Relaxed structures from a DFT study of the reaction O-Hf(NEtMe)3* + H2O → O-Hf(NEtMe)2(OH)* + HNEtMe (co-reactant's ligand exchange; following O-H* + Hf(NEtMe)4 → O-Hf(NEtMe)3* + HNEtMe; the grafted Hf is bonded to two O and one OH of the surface) on hydroxylated monoclinic ZrO2(001), with 7.5 bridging OH per nm²

They can include metastable forms and reference structures, such as a clean host or a free molecule. Learned potentials proposed many of the starting structures, and made any amorphous part.

A slab (C6H32HfN2O73Zr32), relaxed in r2SCAN+rVV10 with the first 36 atoms held:
146
Lattice="10.2553 0 0 0 10.4642 0 0 0 30" pbc="T T F"
H 3.344 1.965 6.001
H 8.471 1.965 6.001
H 3.344 7.197 6
H 8.47 7.197 6.002
O 3.894 1.322 6.456
O 9.021 1.323 6.457
O 3.893 6.554 6.456
O 9.021 6.554 6.457
H 0.603 0.282 6.557
H 5.73 0.278 6.562
H 0.602 5.511 6.561
H 5.73 5.51 6.561
O 4.349 3.903 6.783
O 9.478 3.904 6.783
O 4.349 9.136 6.783
O 9.477 9.136 6.783
O 1.222 0.825 7.076
O 6.349 0.824 7.077
O 1.222 6.057 7.077
O 6.349 6.056 7.077
Zr 3.026 5.014 7.702
Zr 8.153 5.014 7.702
Zr 3.026 10.246 7.702
Zr 8.154 10.246 7.702
Zr 5.121 2.435 7.93
Zr 10.249 2.435 7.93
Zr 5.122 7.667 7.93
Zr 10.249 7.667 7.93
O 1.74 3.493 8.247
O 6.868 3.492 8.246
O 1.74 8.725 8.247
O 6.868 8.724 8.246
O 3.649 1.244 9.036
O 8.777 1.244 9.037
O 3.649 6.476 9.036
O 8.777 6.476 9.037
O 4.07 3.924 9.348
O 9.195 3.924 9.342
O 4.068 9.157 9.336
O 9.196 9.154 9.336
O 0.866 1.635 9.835
O 5.99 1.64 9.84
O 0.863 6.866 9.834
O 5.989 6.869 9.85
Zr 2.495 2.799 10.242
Zr 7.618 2.807 10.245
Zr 2.495 8.03 10.234
Zr 7.625 8.034 10.241
Zr 4.757 0.226 10.67
Zr 9.886 0.224 10.671
Zr 4.769 5.454 10.687
Zr 9.887 5.458 10.672
O 1.318 4.286 10.991
O 6.444 4.283 11.011
O 1.305 9.505 10.993
O 6.435 9.511 10.992
O 3.191 1.341 11.623
O 8.312 1.342 11.629
O 3.194 6.574 11.628
O 8.318 6.568 11.634
O 8.79 3.887 11.935
O 3.654 9.119 11.916
O 8.782 9.113 11.918
O 3.66 3.884 11.953
O 0.408 0.941 12.538
O 0.422 6.174 12.542
O 5.535 0.934 12.555
O 5.531 6.157 12.588
Zr 2.087 4.99 12.876
Zr 7.24 4.999 12.916
Zr 2.088 10.234 12.871
Zr 7.217 10.219 12.874
Zr 4.363 2.413 13.323
Zr 9.458 2.414 13.303
Zr 9.464 7.637 13.31
Zr 4.339 7.666 13.295
O 0.89 3.537 13.659
O 6.021 3.555 13.699
O 0.855 8.817 13.708
O 5.992 8.788 13.684
O 2.786 1.278 14.212
O 7.892 1.291 14.222
O 2.765 6.523 14.221
O 7.906 6.535 14.241
O 3.201 9.21 14.5
O 8.329 9.206 14.497
O 3.216 3.963 14.576
O 8.373 3.979 14.552
O 5.112 1.743 15.31
O 10.237 1.672 15.256
O 5.02 7.025 15.329
O 10.228 6.972 15.26
Zr 1.635 2.807 15.59
Zr 6.877 2.788 15.618
Zr 1.702 8.023 15.571
Zr 6.832 7.996 15.614
Zr 3.836 5.46 15.827
Zr 3.806 0.249 15.853
Zr 8.928 0.188 15.852
Zr 8.991 5.465 15.996
O 0.518 4.299 16.409
O 5.619 4.435 16.38
O 0.502 9.619 16.446
O 5.628 9.663 16.436
O 7.411 6.471 16.75
O 7.608 1.283 16.786
O 2.578 1.461 16.799
H 6.254 5.083 16.773
O 2.395 6.484 16.789
H 6.255 10.262 16.886
O 8.035 3.867 17.134
O 2.931 9.127 17.068
O 8.118 9.052 17.071
H 1.092 10.078 17.064
O 2.986 4.049 17.326
H 8.73 8.409 17.448
H 3.404 3.241 17.65
H 8.549 3.226 17.634
H 3.478 8.521 17.574
H 0.113 2.284 17.943
O 9.842 6.217 17.954
Hf 1.341 5.121 18.242
H 9.131 6.226 18.602
H 4.718 6.217 18.724
C 0.128 2.311 19.041
H 0.343 0.164 19.163
H 1.881 1.045 19.193
H 9.328 2.253 19.368
C 0.847 1.06 19.54
N 0.697 3.584 19.467
H 0.857 8.01 19.552
N 2.099 6.341 19.709
C 4.607 6.451 19.788
H 2.552 8.429 19.767
H 4.628 7.537 19.898
C 1.777 7.705 20.057
H 3.357 4.757 20.223
C 3.314 5.85 20.343
H 5.482 6.048 20.302
H 0.833 0.995 20.629
C 0.628 3.703 20.92
H 1.623 7.818 21.141
H 0.885 4.716 21.225
H 9.866 3.483 21.28
H 1.308 3.013 21.435
H 3.27 6.024 21.431

A slab (C6H32HfN2O73Zr32), relaxed in r2SCAN+rVV10 with the first 36 atoms held:
146
Lattice="10.2553 0 0 0 10.4642 0 0 0 30" pbc="T T F"
H 3.344 1.965 6.001
H 8.471 1.965 6.001
H 3.344 7.197 6
H 8.47 7.197 6.002
O 3.894 1.322 6.456
O 9.021 1.323 6.457
O 3.893 6.554 6.456
O 9.021 6.554 6.457
H 0.603 0.282 6.557
H 5.73 0.278 6.562
H 0.602 5.511 6.561
H 5.73 5.51 6.561
O 4.349 3.903 6.783
O 9.478 3.904 6.783
O 4.349 9.136 6.783
O 9.477 9.136 6.783
O 1.222 0.825 7.076
O 6.349 0.824 7.077
O 1.222 6.057 7.077
O 6.349 6.056 7.077
Zr 3.026 5.014 7.702
Zr 8.153 5.014 7.702
Zr 3.026 10.246 7.702
Zr 8.154 10.246 7.702
Zr 5.121 2.435 7.93
Zr 10.249 2.435 7.93
Zr 5.122 7.667 7.93
Zr 10.249 7.667 7.93
O 1.74 3.493 8.247
O 6.868 3.492 8.246
O 1.74 8.725 8.247
O 6.868 8.724 8.246
O 3.649 1.244 9.036
O 8.777 1.244 9.037
O 3.649 6.476 9.036
O 8.777 6.476 9.037
O 4.07 3.926 9.346
O 9.196 3.925 9.341
O 4.069 9.156 9.334
O 9.196 9.154 9.337
O 0.864 1.635 9.837
O 5.987 1.644 9.843
O 0.862 6.867 9.838
O 5.986 6.875 9.855
Zr 2.495 2.801 10.239
Zr 7.619 2.808 10.244
Zr 2.497 8.029 10.234
Zr 7.626 8.033 10.242
Zr 4.759 0.224 10.668
Zr 9.884 0.223 10.67
Zr 4.768 5.452 10.688
Zr 9.886 5.457 10.674
O 1.317 4.288 10.991
O 6.449 4.293 11.002
O 1.305 9.503 10.992
O 6.443 9.517 10.986
O 3.19 1.339 11.619
O 8.312 1.34 11.625
O 3.19 6.573 11.637
O 8.317 6.567 11.637
O 3.657 3.883 11.939
O 8.792 3.885 11.93
O 3.658 9.115 11.909
O 8.785 9.107 11.923
O 0.402 0.93 12.542
O 5.529 0.921 12.558
O 5.524 6.147 12.597
O 0.415 6.167 12.557
Zr 2.086 4.989 12.877
Zr 7.244 5.002 12.913
Zr 2.086 10.228 12.865
Zr 7.219 10.218 12.873
Zr 4.353 2.414 13.308
Zr 9.461 2.416 13.3
Zr 9.461 7.637 13.322
Zr 4.341 7.669 13.297
O 0.897 3.525 13.653
O 6.027 3.54 13.669
O 0.86 8.802 13.714
O 6.004 8.774 13.671
O 2.777 1.278 14.199
O 7.894 1.291 14.212
O 2.756 6.524 14.246
O 7.907 6.535 14.248
O 8.375 3.983 14.54
O 3.202 9.207 14.481
O 8.333 9.21 14.506
O 3.222 3.97 14.552
O 10.224 1.684 15.268
O 5.086 1.766 15.3
O 5.023 7.039 15.337
O 10.222 6.983 15.302
Zr 1.639 2.811 15.599
Zr 6.863 2.781 15.585
Zr 1.707 8.018 15.574
Zr 6.84 7.995 15.619
Zr 3.8 0.251 15.828
Zr 3.848 5.457 15.82
Zr 8.923 0.196 15.86
Zr 8.996 5.441 16.01
O 5.644 4.46 16.339
O 0.537 4.319 16.378
O 0.508 9.611 16.443
O 5.628 9.672 16.41
H 6.275 5.108 16.738
O 7.542 1.256 16.755
O 2.544 1.42 16.787
O 7.433 6.479 16.766
H 6.255 10.301 16.824
O 2.427 6.478 16.861
O 2.956 9.123 17.03
H 1.103 10.136 17.003
O 8.027 3.818 17.105
O 8.113 9.068 17.085
O 3.031 4.021 17.248
H 8.743 8.435 17.444
H 3.578 8.549 17.487
H 8.547 3.148 17.558
H 3.467 3.236 17.599
H 10.155 1.508 17.9
O 9.809 5.988 18.035
Hf 1.412 5.109 18.249
H 9.194 6.354 18.673
H 4.477 7.204 18.765
H 2.106 8.032 18.915
C 9.977 1.388 18.977
H 8.97 0.996 19.133
H 0.444 0.656 19.342
H 2.516 1.716 19.305
N 1.182 3.382 19.343
H 9.357 3.426 19.356
C 10.169 2.75 19.649
H 4.388 8.773 19.599
C 4.1 7.719 19.657
C 2.584 7.558 19.774
C 2.309 2.633 19.872
H 3.215 3.247 19.861
N 2.147 6.17 19.871
H 4.617 7.283 20.513
H 10.065 2.616 20.739
H 2.237 8.115 20.658
H 2.138 2.349 20.921
C 2.29 5.696 21.239
H 1.855 4.705 21.346
H 3.34 5.641 21.561
H 1.777 6.368 21.942

A slab (C6H32HfN2O73Zr32), relaxed in r2SCAN+rVV10 with the first 36 atoms held:
146
Lattice="10.2553 0 0 0 10.4642 0 0 0 30" pbc="T T F"
H 3.344 1.965 6.001
H 8.471 1.965 6.001
H 3.344 7.197 6
H 8.47 7.197 6.002
O 3.894 1.322 6.456
O 9.021 1.323 6.457
O 3.894 6.554 6.456
O 9.021 6.554 6.456
H 0.603 0.282 6.557
H 5.73 0.278 6.562
H 0.602 5.511 6.561
H 5.73 5.51 6.561
O 4.349 3.903 6.783
O 9.478 3.904 6.783
O 4.349 9.136 6.783
O 9.477 9.136 6.783
O 1.222 0.825 7.076
O 6.349 0.824 7.078
O 1.222 6.057 7.077
O 6.349 6.056 7.077
Zr 3.026 5.014 7.702
Zr 8.153 5.014 7.702
Zr 3.026 10.246 7.702
Zr 8.154 10.246 7.702
Zr 5.121 2.435 7.93
Zr 10.249 2.435 7.93
Zr 5.122 7.667 7.93
Zr 10.249 7.667 7.93
O 1.74 3.493 8.247
O 6.868 3.492 8.246
O 1.74 8.725 8.247
O 6.868 8.724 8.246
O 3.649 1.244 9.036
O 8.777 1.244 9.037
O 3.649 6.476 9.036
O 8.777 6.476 9.036
O 4.07 3.924 9.348
O 9.194 3.924 9.343
O 4.069 9.156 9.336
O 9.196 9.154 9.336
O 0.865 1.636 9.835
O 5.99 1.639 9.841
O 0.863 6.867 9.836
O 5.989 6.868 9.85
Zr 2.495 2.799 10.241
Zr 7.618 2.806 10.245
Zr 2.496 8.03 10.235
Zr 7.625 8.033 10.241
Zr 4.758 0.226 10.669
Zr 9.885 0.224 10.67
Zr 4.768 5.453 10.688
Zr 9.888 5.456 10.672
O 1.319 4.288 10.99
O 6.442 4.28 11.014
O 1.305 9.505 10.992
O 6.434 9.51 10.993
O 3.192 1.339 11.62
O 8.312 1.341 11.629
O 3.193 6.572 11.633
O 8.318 6.569 11.634
O 3.66 3.883 11.95
O 8.79 3.887 11.935
O 3.655 9.116 11.914
O 8.782 9.113 11.917
O 0.406 0.938 12.537
O 0.42 6.171 12.546
O 5.535 0.934 12.556
O 5.532 6.157 12.588
Zr 2.086 4.988 12.877
Zr 7.24 4.999 12.916
Zr 2.089 10.235 12.866
Zr 7.215 10.218 12.875
Zr 4.366 2.418 13.321
Zr 9.457 2.412 13.303
Zr 9.465 7.639 13.308
Zr 4.337 7.663 13.298
O 0.895 3.527 13.652
O 6.02 3.562 13.707
O 0.857 8.815 13.706
O 5.988 8.787 13.687
O 2.793 1.281 14.204
O 7.887 1.292 14.222
O 2.758 6.524 14.235
O 7.909 6.535 14.241
O 3.199 9.209 14.493
O 8.327 9.205 14.494
O 3.219 3.97 14.568
O 8.373 3.98 14.553
O 10.235 1.667 15.249
O 5.108 1.752 15.317
O 5.02 7.017 15.333
O 10.228 6.978 15.262
Zr 1.645 2.793 15.584
Zr 6.875 2.791 15.625
Zr 1.699 8.027 15.572
Zr 6.835 7.992 15.615
Zr 3.815 0.238 15.843
Zr 3.828 5.459 15.836
Zr 8.925 0.189 15.85
Zr 8.995 5.466 15.991
O 0.516 4.293 16.381
O 5.605 4.434 16.406
O 0.504 9.629 16.445
O 5.64 9.663 16.435
O 7.602 1.284 16.786
O 2.551 1.407 16.785
H 6.246 5.084 16.786
O 2.388 6.481 16.821
O 7.416 6.468 16.751
H 6.265 10.266 16.881
O 2.943 9.115 17.046
H 1.116 10.149 16.992
O 8.043 3.873 17.136
O 8.126 9.048 17.067
O 2.941 3.983 17.273
H 8.745 8.414 17.447
H 8.578 3.244 17.628
H 3.467 8.528 17.598
H 3.427 3.241 17.651
H 0.212 2.135 17.883
O 9.875 6.263 17.955
Hf 1.331 5.102 18.221
H 9.157 6.26 18.597
C 0.136 2.226 18.976
H 9.325 2.07 19.225
H 1.772 7.969 19.245
H 0.561 0.123 19.285
H 1.992 1.163 19.299
N 0.54 3.567 19.364
H 4.89 4.98 19.38
C 0.947 1.096 19.605
H 3.477 7.831 19.681
N 2.348 6.018 19.765
C 2.468 7.452 19.911
C 4.685 5.37 20.381
H 5.051 6.398 20.423
H 0.891 1.123 20.694
C 0.149 3.835 20.743
H 2.888 4.233 20.68
C 3.191 5.285 20.696
H 9.32 3.696 20.873
H 2.241 7.772 20.94
H 0.395 4.862 21.016
H 5.265 4.784 21.098
H 0.649 3.177 21.465
H 3.017 5.644 21.724

A slab (C6H32HfN2O73Zr32), relaxed in r2SCAN+rVV10 with the first 36 atoms held:
146
Lattice="10.2553 0 0 0 10.4642 0 0 0 30" pbc="T T F"
H 3.344 1.965 6.001
H 8.471 1.965 6.001
H 3.344 7.197 6
H 8.47 7.197 6.002
O 3.894 1.322 6.456
O 9.021 1.323 6.457
O 3.894 6.554 6.456
O 9.021 6.554 6.456
H 0.603 0.282 6.557
H 5.73 0.278 6.562
H 0.602 5.511 6.561
H 5.73 5.51 6.561
O 4.349 3.903 6.783
O 9.478 3.904 6.783
O 4.349 9.136 6.783
O 9.477 9.136 6.783
O 1.222 0.825 7.076
O 6.349 0.824 7.078
O 1.222 6.057 7.077
O 6.349 6.056 7.077
Zr 3.026 5.014 7.702
Zr 8.153 5.014 7.702
Zr 3.026 10.246 7.702
Zr 8.154 10.246 7.702
Zr 5.121 2.435 7.93
Zr 10.249 2.435 7.93
Zr 5.122 7.667 7.93
Zr 10.249 7.667 7.93
O 1.74 3.493 8.247
O 6.868 3.492 8.246
O 1.74 8.725 8.247
O 6.868 8.724 8.246
O 3.649 1.244 9.036
O 8.777 1.244 9.037
O 3.649 6.476 9.036
O 8.777 6.476 9.036
O 4.072 3.925 9.343
O 9.193 3.924 9.345
O 4.069 9.157 9.334
O 9.197 9.156 9.336
O 0.863 1.638 9.841
O 5.986 1.644 9.843
O 0.86 6.869 9.842
O 5.988 6.872 9.853
Zr 2.499 2.798 10.239
Zr 7.614 2.809 10.247
Zr 2.496 8.03 10.232
Zr 7.628 8.032 10.24
Zr 4.756 0.225 10.668
Zr 9.884 0.227 10.672
Zr 4.774 5.449 10.688
Zr 9.885 5.455 10.675
O 1.316 4.285 10.987
O 6.449 4.287 11.015
O 1.305 9.511 10.988
O 6.443 9.519 10.983
O 3.188 1.335 11.62
O 8.31 1.344 11.627
O 3.193 6.571 11.629
O 8.316 6.566 11.634
O 3.663 3.875 11.933
O 8.788 3.893 11.945
O 3.653 9.116 11.906
O 8.785 9.102 11.918
O 0.39 0.925 12.559
O 5.533 0.925 12.556
O 5.524 6.146 12.598
O 0.409 6.155 12.558
Zr 2.089 4.987 12.866
Zr 7.248 5.007 12.936
Zr 2.077 10.223 12.867
Zr 7.222 10.221 12.863
Zr 4.362 2.412 13.313
Zr 9.456 2.433 13.312
Zr 9.461 7.63 13.314
Zr 4.331 7.665 13.286
O 0.892 3.538 13.661
O 6.028 3.545 13.694
O 0.877 8.76 13.689
O 5.999 8.784 13.664
O 2.78 1.279 14.197
O 7.883 1.294 14.217
O 2.752 6.523 14.223
O 7.904 6.558 14.237
O 3.217 3.966 14.526
O 3.2 9.204 14.484
O 8.349 9.205 14.494
O 8.373 4.006 14.585
O 10.207 1.724 15.26
O 5.086 1.753 15.325
O 5.009 7.039 15.313
O 10.215 6.973 15.349
Zr 1.657 2.792 15.58
Zr 6.868 2.801 15.617
Zr 1.705 7.998 15.579
Zr 6.829 7.985 15.572
Zr 3.787 0.227 15.834
Zr 8.932 0.208 15.816
Zr 3.847 5.444 15.801
Zr 9.007 5.476 16.127
O 0.553 9.701 16.316
O 5.629 4.447 16.369
O 5.595 9.667 16.429
O 0.538 4.265 16.467
H 6.269 5.135 16.704
O 7.346 6.439 16.722
H 6.242 10.349 16.709
O 7.591 1.275 16.782
O 2.486 1.357 16.776
O 2.428 6.423 16.816
H 1.141 10.273 16.842
O 8.08 9.066 16.99
O 2.942 9.074 17.056
O 8.029 3.833 17.157
O 3.025 3.914 17.18
H 3.558 8.47 17.479
H 8.522 3.149 17.62
H 3.536 3.194 17.566
H 10.232 2.2 17.878
H 7.732 9.18 17.878
H 0.964 7.711 18.115
Hf 1.429 4.951 18.272
N 9.83 6.102 18.349
H 9.549 8.225 18.257
C 0.013 7.49 18.605
H 7.122 6.68 18.921
H 10.244 0.016 18.965
H 1.627 0.687 19.032
C 0.054 2.179 18.972
H 8.595 4.682 19.289
C 0.604 0.816 19.39
H 9.277 2.26 19.365
N 0.83 3.333 19.397
C 8.963 5.688 19.485
O 2.444 5.827 19.687
H 0.2 7.639 19.676
C 7.777 6.599 19.787
H 3.006 6.52 20.022
H 8.098 7.599 20.087
H 9.584 5.631 20.394
H 0.586 0.689 20.472
H 7.212 6.177 20.621
C 0.967 3.348 20.85
H 1.593 2.528 21.219
H 1.419 4.282 21.177
H 10.237 3.252 21.333
